Relaxed crystal structures

Si3(BO3)4 (P-43m), relaxed in PBE:
{"group": "P-43m", "cell": {"a": 7.077}, "sites": [["Si", "3c", 0, 0.5, 0.5], ["B", "4e", 0.2916, 0.2916, 0.2916], ["O", "12i", 0.3687, 0.3687, 0.1326]]}

SiB2O5 (Fdd2), no spin, relaxed in PBE:
{"group": "Fdd2", "cell": {"a": 10.684, "b": 9.309, "c": 16.105}, "sites": [["Si", "8a", 0, 0, 0], ["B", "16b", 0.0999, 0.0651, 0.1464], ["O", "16b", 0.108, 0.069, 0.0611], ["O", "8a", 0, 0, 0.1867], ["O", "16b", 0.1935, 0.1235, 0.1929]]}

B7O9F3 (R3), relaxed in PBE:
{"group": "R3", "cell": {"a": 17.055, "c": 6.257}, "sites": [["B", "3a", 0, 0, 0], ["B", "9b", 0.873, 0.0282, 0.9194], ["B", "9b", 0.7207, 0.0162, 0.9075], ["O", "9b", 0.9122, 0.9826, 0.0067], ["O", "9b", 0.7931, 0.0149, 1.001], ["O", "9b", 0.6678, 0.0389, 1.0262], ["F", "9b", 0.9129, 0.0853, 0.7554]]}

H3B7O9 (R3), relaxed in PBE:
{"group": "R3", "cell": {"a": 16.996, "c": 6.319}, "sites": [["B", "3a", 0, 0, 0], ["B", "9b", 0.8703, 0.023, 0.9135], ["B", "9b", 0.7185, 0.0122, 0.8999], ["O", "9b", 0.9108, 0.9795, 0.0065], ["O", "9b", 0.7877, 0.0042, -0.0086], ["O", "9b", 0.6683, 0.038, 0.0193], ["H", "9b", 0.9057, 0.0751, 0.7693]]}

H3B7O9 (R3), relaxed in PBE:
{"group": "R3", "cell": {"a": 14.132, "c": 8.73}, "sites": [["B", "3a", 0, 0, 0], ["B", "9b", 0.8053, 0.9592, 0.0147], ["B", "9b", 0.7343, 0.0467, 0.1927], ["O", "9b", 0.8883, 0.937, -0.0063], ["O", "9b", 0.8139, 0.0332, 0.124], ["O", "9b", 0.7138, 0.9015, 0.9241], ["H", "9b", 0.6404, 0.9739, 0.1952]]}

H3B7O9 (R3), no spin, relaxed in PBE:
{"group": "R3", "cell": {"a": 16.865, "c": 6.248}, "sites": [["B", "3a", 0, 0, 0], ["B", "9b", 0.8529, 0.9935, 0.9218], ["B", "9b", 0.7218, 0.02, 0.8937], ["O", "9b", 0.9394, 0.0322, 0.0056], ["O", "9b", 0.8003, 0.0299, 0.9873], ["O", "9b", 0.6638, 0.0373, 1.0113], ["H", "9b", 0.825, 0.9313, 0.7964]]}

B2S2O9 (C2), relaxed in PBE:
{"group": "C2", "cell": {"a": 7.861, "b": 4.269, "c": 9.663, "beta": 93.5}, "sites": [["S", "4c", 0.3293, 0, 0.2423], ["B", "4c", -0.0031, -0.0005, 0.1306], ["O", "4c", 0.3694, 0.2336, 0.1277], ["O", "4c", 0.4588, 0.7335, 0.2416], ["O", "4c", 0.1639, 0.8468, 0.1854], ["O", "4c", 0.3267, 0.1331, 0.3768], ["O", "2a", 0, 0.1328, 0]]}

H3B7O9 (R3), relaxed in PBE:
{"group": "R3", "cell": {"a": 12.574, "c": 11.498}, "sites": [["B", "3a", 0, 0, 0], ["B", "9b", 0.8216, 0.0346, 0.9679], ["B", "9b", 0.7473, 0.0775, 0.1514], ["O", "9b", 0.9363, 0.0622, 0.0052], ["O", "9b", 0.7516, 0.0688, 0.033], ["O", "9b", 0.7813, 0.983, 0.86], ["H", "9b", 0.7966, 0.0399, 0.2153]]}
